Relaxed crystal structures

LiCuMgSiS4 (I-4), relaxed in r2SCAN:
{"group": "I-4", "cell": {"a": 5.511, "c": 10.238}, "sites": [["Li", "2a", 0, 0, 0], ["Si", "2b", 0, 0, 0.5], ["Cu", "2c", 0, 0.5, 0.25], ["Mg", "2d", 0, 0.5, 0.75], ["S", "8g", 0.2644, 0.2851, 0.119]]}

LiCaCuS2 (P3m1), relaxed in r2SCAN:
{"group": "P3m1", "cell": {"a": 3.946, "c": 6.496}, "sites": [["Ca", "1a", 0, 0, 0], ["S", "1b", "1/3", "2/3", 0.26], ["S", "1c", "2/3", "1/3", 0.7445], ["Cu", "1b", "1/3", "2/3", 0.63], ["Li", "1c", "2/3", "1/3", 0.3812]]}

LiCaCuS2 (P3m1), relaxed in r2SCANh:
{"group": "P3m1", "cell": {"a": 3.95, "c": 6.496}, "sites": [["Ca", "1a", 0, 0, 0], ["S", "1b", "1/3", "2/3", 0.259], ["S", "1c", "2/3", "1/3", 0.7456], ["Cu", "1b", "1/3", "2/3", 0.6291], ["Li", "1c", "2/3", "1/3", 0.3815]]}

Li3CaCuS3 (R3m), relaxed in r2SCAN:
{"group": "R3m", "cell": {"a": 3.967, "c": 29.385}, "sites": [["Ca", "3a", 0, 0, 0], ["S", "3a", 0, 0, 0.7231], ["S", "3a", 0, 0, 0.4968], ["S", "3a", 0, 0, 0.2761], ["Cu", "3a", 0, 0, 0.4146], ["Li", "3a", 0, 0, 0.8034], ["Li", "3a", 0, 0, 0.1919], ["Li", "3a", 0, 0, 0.5815]]}

Li3SrCuS3 (R3m), relaxed in r2SCAN:
{"group": "R3m", "cell": {"a": 4.04, "c": 30.154}, "sites": [["Sr", "3a", 0, 0, 0], ["S", "3a", 0, 0, 0.7267], ["S", "3a", 0, 0, 0.4967], ["S", "3a", 0, 0, 0.2722], ["Cu", "3a", 0, 0, 0.4168], ["Li", "3a", 0, 0, 0.8048], ["Li", "3a", 0, 0, 0.1906], ["Li", "3a", 0, 0, 0.5787]]}

Li3CuBeS3 (Cm), relaxed in r2SCAN:
{"group": "Cm", "cell": {"a": 12.728, "b": 3.769, "c": 5.699, "beta": 116.09}, "sites": [["S", "2a", 0, 0, 0], ["S", "2a", 0.3426, 0, 0.426], ["S", "2a", 0.6614, 0, 0.745], ["Be", "2a", 0.4991, 0, 0.7869], ["Li", "2a", 0.8577, 0, 0.1672], ["Li", "2a", 0.1429, 0, 0.4594], ["Cu", "2a", 0.8147, 0, 0.6271], ["Li", "2a", 0.1814, 0, -0.001]]}

LiCa2CuSeS2 (R3m), relaxed in r2SCAN:
{"group": "R3m", "cell": {"a": 4.024, "c": 29.851}, "sites": [["Se", "3a", 0, 0, 0], ["Ca", "3a", 0, 0, 0.3928], ["Ca", "3a", 0, 0, 0.608], ["S", "3a", 0, 0, 0.7808], ["S", "3a", 0, 0, 0.219], ["Cu", "3a", 0, 0, 0.1389], ["Li", "3a", 0, 0, 0.8596]]}

NaCa2CuS3 (R3m), relaxed in r2SCAN:
{"group": "R3m", "cell": {"a": 4.007, "c": 32.761}, "sites": [["S", "3a", 0, 0, 0], ["Ca", "3a", 0, 0, 0.3792], ["Ca", "3a", 0, 0, 0.6113], ["S", "3a", 0, 0, 0.7707], ["S", "3a", 0, 0, 0.2322], ["Cu", "3a", 0, 0, 0.1103], ["Na", "3a", 0, 0, 0.8567]]}

LiCa2CuSeS2 (R-3m), relaxed in r2SCAN:
{"group": "R-3m", "cell": {"a": 4.044, "c": 59.853}, "sites": [["Se", "6c", 0, 0, 0.361], ["Cu", "6c", 0, 0, 0.6804], ["Ca", "6c", 0, 0, 0.057], ["S", "6c", 0, 0, 0.7509], ["Ca", "6c", 0, 0, 0.445], ["S", "6c", 0, 0, 0.1392], ["Li", "6c", 0, 0, 0.8197]]}
